Relaxed surfaces of BiNa3CaO5 (C2/m)

Miller indices refer to the conventional cell with roughly a = 5.8 Å, b = 16.4 Å, c = 5.8 Å, beta = 110.5°. A slab's termination, or an adsorbate's site, needn't be the most stable one. Unless it was free, the lattice is the bulk crystal's, which may come from another functional.

A (151) slab (10 Bi, 10 Ca, 30 Na and 50 O atoms), relaxed in r2SCAN+rVV10:
100
Lattice="9.5502 0 0 -2.5315 11.5793 0 0 0 24.5736" pbc="T T F"
O 0.338 8 7.397
O 4.335 8.067 7.416
Na 4.745 1.116 7.5
Na 6.976 3.439 7.488
O 2.075 1.203 7.573
O 0.063 3.288 7.559
Ca -0.11 5.666 7.596
Na 4.784 5.706 7.556
Na 6.845 8.217 7.593
Na -0.14 10.392 7.606
Na 4.668 10.439 7.556
O 7.04 10.63 7.596
O 7.496 1.186 7.665
O 4.614 3.37 7.663
Ca 2.449 3.502 7.696
O 2.251 5.888 7.722
Bi 0.014 1.137 7.793
O 7.175 5.885 7.802
Bi 2.345 8.003 7.755
O 2.283 10.198 7.838
O 2.344 8.162 9.849
O 4.878 0.977 9.903
O -0.039 1.099 9.884
Na 2.443 1.1 9.92
Ca 4.779 3.406 9.887
O 5.048 5.736 9.94
Bi 7.124 5.738 9.904
O -0.329 5.769 9.859
Na -0.089 8.079 9.942
Na 7.027 10.302 9.896
Ca 7.182 1.229 10.005
Na 0.006 3.495 10
O 7.116 3.599 10.037
Na 4.739 8.069 10.005
O 0.253 10.386 10.01
Bi 2.318 10.454 10.021
O 4.385 10.451 9.961
O 2.433 3.49 10.111
Na 2.395 5.792 10.08
O 7.104 7.948 10.099
O 7.179 5.901 12.119
Ca 0.057 1.052 12.24
O 4.472 3.406 12.235
Na 2.315 7.946 12.214
O 2.275 10.293 12.151
O 7.176 10.251 12.225
Na 4.829 1.146 12.322
O 2.375 1.23 12.348
O 0.335 3.361 12.291
Bi 2.408 3.375 12.25
Na 0 5.74 12.287
Na 4.775 5.74 12.287
O -0.335 8.12 12.283
O 5.078 8.075 12.338
Bi 7.142 8.106 12.323
Na 4.721 10.335 12.251
Ca -0.057 10.429 12.333
O 7.275 1.187 12.422
Na 7.235 3.535 12.36
O 2.371 5.58 12.455
O 2.446 3.532 14.475
Na 7.155 5.689 14.493
O 2.434 7.882 14.537
O 7.117 7.991 14.463
O 5.165 1.03 14.613
Bi 7.232 1.027 14.552
O 9.298 1.095 14.564
Na 0.089 3.401 14.631
Na 4.811 3.412 14.569
O 4.503 5.745 14.634
Na -0.006 7.986 14.573
Ca 2.368 10.252 14.569
Na 2.523 1.179 14.678
O 7.207 3.318 14.725
O 0.329 5.712 14.715
Bi 2.427 5.743 14.669
Ca 4.772 8.075 14.686
O 0.039 10.382 14.689
Na 7.107 10.38 14.654
O 4.673 10.504 14.67
O 7.267 1.283 16.735
Bi 7.205 3.478 16.819
O 2.376 5.596 16.772
Bi -0.014 10.344 16.781
O 7.3 5.593 16.852
Ca 7.101 7.979 16.877
O 4.936 8.111 16.91
O 2.055 10.295 16.909
O 2.511 0.851 16.978
Na 4.882 1.042 17.018
Na 0.14 1.089 16.968
Na 2.705 3.264 16.981
Ca 0.11 5.815 16.978
Na 4.766 5.775 17.018
O -0.063 8.193 17.015
O -2.075 10.278 17.001
Na 2.574 8.042 17.086
Na 4.806 10.364 17.074
O 5.215 3.414 17.158
O -0.338 3.481 17.176

A (130) slab (12 Bi, 12 Ca, 36 Na and 60 O atoms), relaxed in r2SCAN+rVV10:
120
Lattice="11.5018 0 0 2.626 11.5583 0 0 0 26.5781" pbc="T T F"
Na 5.255 11.441 7.488
Na 9.178 7.383 7.83
O 9.926 9.489 7.84
Na 3.454 7.395 7.862
O 4.177 9.539 7.853
O 2.698 5.179 8.288
O 8.446 5.16 8.272
Na 7.258 3.048 8.353
Na 1.501 3.134 8.446
O 0.786 0.794 8.455
O 6.408 0.846 8.491
O 7.405 8.483 8.846
Bi 8.429 10.46 8.787
O 13.189 8.481 8.881
Bi 2.634 10.434 8.866
Ca 6.61 6.204 9.063
Ca 12.361 6.223 9.081
O 5.43 4.223 9.321
O 11.196 4.231 9.318
Na 10.487 1.923 9.45
O 6.551 11.208 9.353
Na 4.724 1.939 9.531
O 12.381 11.222 9.554
Ca 11.211 9.212 9.74
Ca 5.487 9.169 9.833
O 4.625 6.972 9.977
O 10.373 6.975 9.964
Bi 3.687 5.031 10.114
Bi 9.438 5.029 10.093
Na 7.755 0.819 10.384
O 2.867 3.016 10.506
O 8.651 3.005 10.481
Na 1.811 0.9 10.556
O 3.584 10.247 10.707
O 9.311 10.26 10.671
O 1.981 5.877 11.006
O 7.729 5.87 10.989
Na 8.383 8.069 10.998
Na 2.614 8.069 11.053
Na 6.56 3.854 11.36
Na 12.304 3.883 11.393
O 11.152 1.854 11.742
Na 7.302 11.228 11.702
O 5.349 1.864 11.756
Na 13.071 11.215 11.773
O 6.383 9.026 12.077
O 12.139 9.02 12.102
O 4.469 4.717 12.186
O 10.225 4.718 12.168
Na 5.462 6.876 12.218
Na 11.201 6.891 12.21
Bi 9.43 2.691 12.544
O 8.485 0.766 12.64
Bi 3.656 2.698 12.581
O 2.722 0.769 12.686
Ca 10.219 10.107 12.82
Ca 4.464 10.107 12.88
O 3.304 8.115 13.229
O 9.065 8.103 13.187
O 7.699 3.5 13.349
Na 2.626 5.815 13.303
Na 8.377 5.8 13.275
O 1.937 3.512 13.391
Ca 6.539 1.508 13.698
Ca 0.784 1.508 13.758
O 2.518 10.849 13.938
O 8.281 10.846 13.892
Bi 7.347 8.917 13.997
Bi 13.075 8.924 14.034
Na 5.541 4.738 14.36
Na 11.303 4.724 14.369
O 6.534 6.898 14.392
O 12.28 6.897 14.41
O 4.62 2.589 14.501
O 10.365 2.595 14.476
Na 9.434 0.399 14.806
O 5.654 9.751 14.822
O 11.352 9.761 14.836
Na 3.701 0.387 14.876
Na 10.201 7.731 15.185
Na 4.443 7.761 15.218
Na 8.388 3.546 15.525
Na 2.62 3.546 15.581
O 3.274 5.745 15.59
O 9.022 5.738 15.572
O 1.692 1.355 15.907
O 7.419 1.367 15.871
Na 9.192 10.715 16.023
O 2.352 8.609 16.097
O 8.136 8.599 16.072
Na 3.247 10.796 16.194
Bi 1.565 6.586 16.485
Bi 7.316 6.584 16.465
O 6.378 4.643 16.601
O 12.132 4.64 16.615
Ca 5.516 2.446 16.745
Ca 11.294 2.402 16.839
O 10.124 0.392 17.024
Na 6.279 9.675 17.047
Na 12.018 9.691 17.128
O 4.452 0.407 17.225
O 5.573 7.391 17.257
O 11.309 7.384 17.26
Ca 4.393 5.41 17.516
Ca 10.143 5.391 17.497
Bi 8.369 1.181 17.712
O 3.598 3.131 17.732
O 9.316 3.133 17.697
Bi 2.573 1.155 17.791
Na 9.501 8.481 18.132
O 4.595 10.769 18.087
O 10.217 10.82 18.123
Na 3.745 8.567 18.225
O 8.305 6.436 18.291
O 2.557 6.455 18.306
O 1.077 2.125 18.739
O 6.826 2.076 18.725
Na 1.825 4.231 18.748
Na 7.549 4.22 18.716
Na 5.748 0.174 19.09

A (010) slab (4 Bi, 4 Ca, 12 Na and 20 O atoms), relaxed in r2SCAN+rVV10:
40
Lattice="5.7509 0 0 -2.0833 5.4619 0 0 0 29.8695" pbc="T T F"
Ca 2.875 0 7.671
Na -1.042 2.731 7.712
O 0.929 1.253 7.775
O 2.739 4.209 7.775
Bi 0 0 9.147
O 3.984 1.189 9.152
O -0.317 4.273 9.152
Na 1.834 2.731 9.274
O 0.785 1.183 10.849
O 2.882 4.279 10.849
Na 2.875 0 10.876
Na -1.042 2.731 10.859
Na 1.834 2.731 12.343
Bi 0 0 12.542
O 4.031 1.156 12.547
O -0.363 4.306 12.547
O 0.947 1.29 13.97
O 2.721 4.171 13.97
Na -1.042 2.731 14.075
Ca 2.875 0 14.211
Ca 1.834 2.731 15.659
Na 0 0 15.795
O 3.763 1.441 15.9
O -0.095 4.021 15.9
O 0.678 1.575 17.322
Bi -1.042 2.731 17.328
O 2.989 3.887 17.322
Na 2.875 0 17.527
Na 0 0 19.01
O 3.924 1.548 19.021
Na 1.834 2.731 18.993
O -0.256 3.914 19.021
Na 2.875 0 20.595
O 0.725 1.542 20.718
Bi -1.042 2.731 20.722
O 2.943 3.92 20.718
O 3.781 1.478 22.094
O -0.113 3.984 22.094
Na 0 0 22.158
Ca 1.834 2.731 22.199

A (151) slab (16 Bi, 16 Ca, 48 Na and 80 O atoms), relaxed in r2SCAN+rVV10 with the first 56 atoms held:
160
Lattice="9.5502 0 0 -2.5315 11.5793 0 0 0 31.521" pbc="T T F"
Na 4.833 1.139 12.317
Bi 7.134 8.097 12.328
Ca -0.058 10.434 12.349
O 2.379 1.241 12.355
O 7.287 1.176 12.42
Na 7.191 3.514 12.377
O 2.383 5.594 12.432
O 5.06 8.072 12.353
O -0.228 1.073 14.536
O 2.45 3.551 14.457
Na 7.191 5.632 14.513
O 2.454 7.904 14.534
O 7.096 7.969 14.47
Ca 2.359 10.291 14.541
O 5.175 1.023 14.586
Bi 7.249 1.048 14.561
Na 0.058 3.405 14.603
Na 4.833 3.405 14.603
Bi 2.416 5.762 14.644
O 4.49 5.787 14.619
Na 0 8.007 14.572
Na 7.134 10.382 14.633
Na 2.474 1.178 14.693
O 7.216 3.258 14.748
O 0.343 5.736 14.669
Ca 4.775 8.098 14.664
O 0.038 10.42 14.736
O 4.68 10.485 14.671
O 7.283 1.216 16.773
Na 2.474 3.296 16.828
O 2.379 5.634 16.785
O 7.287 5.569 16.85
Na 0.115 1.069 16.918
Na 4.89 1.069 16.918
O -0.228 3.451 16.935
Na 4.833 5.671 16.888
Na 2.416 8.047 16.949
Ca 7.191 7.956 16.857
O -2.074 10.267 16.902
Bi 0 10.292 16.877
O 2.074 10.317 16.852
O 5.175 3.401 16.985
Bi 7.249 3.426 16.96
Ca 0.058 5.762 16.98
O -0.038 8.149 16.987
Na 4.775 10.422 17.008
O 2.498 0.923 17.064
O 4.871 8.084 17.051
Na 7.307 0.96 19.144
O 7.211 3.298 19.101
O 0.034 10.46 19.089
O 2.569 3.233 19.166
Na 0.115 3.336 19.204
Ca 2.474 5.62 19.172
Bi 4.833 7.956 19.193
O 6.906 7.982 19.168
O 0.333 8 7.396
O 4.331 8.068 7.412
Na 4.752 1.118 7.494
Na 6.977 3.437 7.485
O 2.073 1.202 7.567
O 0.06 3.288 7.557
Ca -0.112 5.667 7.594
Na 4.784 5.707 7.551
Na 6.841 8.217 7.589
Na -0.143 10.392 7.599
Na 4.667 10.438 7.558
O 7.039 10.628 7.594
O 7.494 1.184 7.664
O 4.616 3.371 7.656
Ca 2.45 3.5 7.689
O 2.248 5.888 7.715
Bi 0.013 1.135 7.789
O 7.173 5.887 7.803
Bi 2.341 8.003 7.751
O 2.276 10.2 7.834
O 2.339 8.163 9.844
O 4.876 0.978 9.898
O -0.036 1.097 9.879
Na 2.442 1.103 9.917
Ca 4.779 3.404 9.88
O 5.046 5.737 9.938
Bi 7.121 5.734 9.904
O -0.332 5.772 9.857
Na 7.048 10.3 9.895
Ca 7.184 1.224 10.01
Na 0.005 3.495 9.996
O 7.115 3.597 10.039
Na -0.092 8.081 9.95
Na 4.736 8.072 10.006
O 0.244 10.388 10.016
O 4.378 10.448 9.959
Bi 2.311 10.455 10.015
O 2.438 3.489 10.101
Na 2.403 5.791 10.071
O 7.097 7.945 10.11
O 7.174 5.898 12.124
O 2.269 10.294 12.142
Ca 0.059 1.056 12.232
Bi 2.417 3.38 12.243
O 4.481 3.409 12.233
Na 2.334 7.954 12.204
O 7.175 10.239 12.224
O 0.346 3.367 12.275
Na 0.002 5.742 12.269
Na 4.777 5.737 12.283
O -0.342 8.126 12.296
Na 4.723 10.346 12.251
O 4.602 1.108 19.246
O 2.758 7.928 19.225
Na 7.19 10.317 19.238
O 0.467 1.065 19.288
Bi 2.531 1.094 19.278
Ca 4.889 3.418 19.289
Na 7.243 5.708 19.27
O 4.792 5.815 19.297
Na 0.082 8.1 19.317
Na 2.414 10.312 19.252
O 0.148 5.76 19.379
O 4.792 10.155 19.397
O 2.51 0.985 21.42
O 4.869 8.108 21.411
Na 0.013 10.262 21.45
O 7.383 0.877 21.482
Na 4.942 0.979 21.525
Ca 7.314 3.25 21.511
Bi 0.106 5.598 21.506
O 2.172 5.666 21.505
Na 7.231 7.982 21.515
Ca 0.169 1.071 21.641
Na 2.505 3.372 21.604
O 4.984 3.377 21.642
O 0.072 3.496 21.624
O 7.588 5.606 21.562
Na 4.919 5.753 21.626
Na 2.508 7.973 21.571
Bi 4.845 10.32 21.617
O 6.921 10.317 21.583
O 0.077 7.89 21.677
O 2.749 10.282 21.664
Bi 4.935 3.339 23.732
O 0.14 5.854 23.687
O 4.794 10.167 23.718
Ca 2.498 0.974 23.832
Bi 0.075 8.051 23.77
O 0.168 10.165 23.806
O 0.332 1.103 23.865
O 7.004 3.291 23.857
O 4.928 5.426 23.927
Na 2.559 5.661 23.922
Na 5.126 7.837 23.932
Ca 2.528 10.387 23.927
Na 7.521 1.038 24.036
O 4.888 1.186 23.964
O 2.875 3.272 23.954
Na 0.195 3.357 24.027
Na 7.3 5.615 23.963
Na 7.183 10.347 23.97
O 7.636 7.985 24.109
O 2.083 8.053 24.125
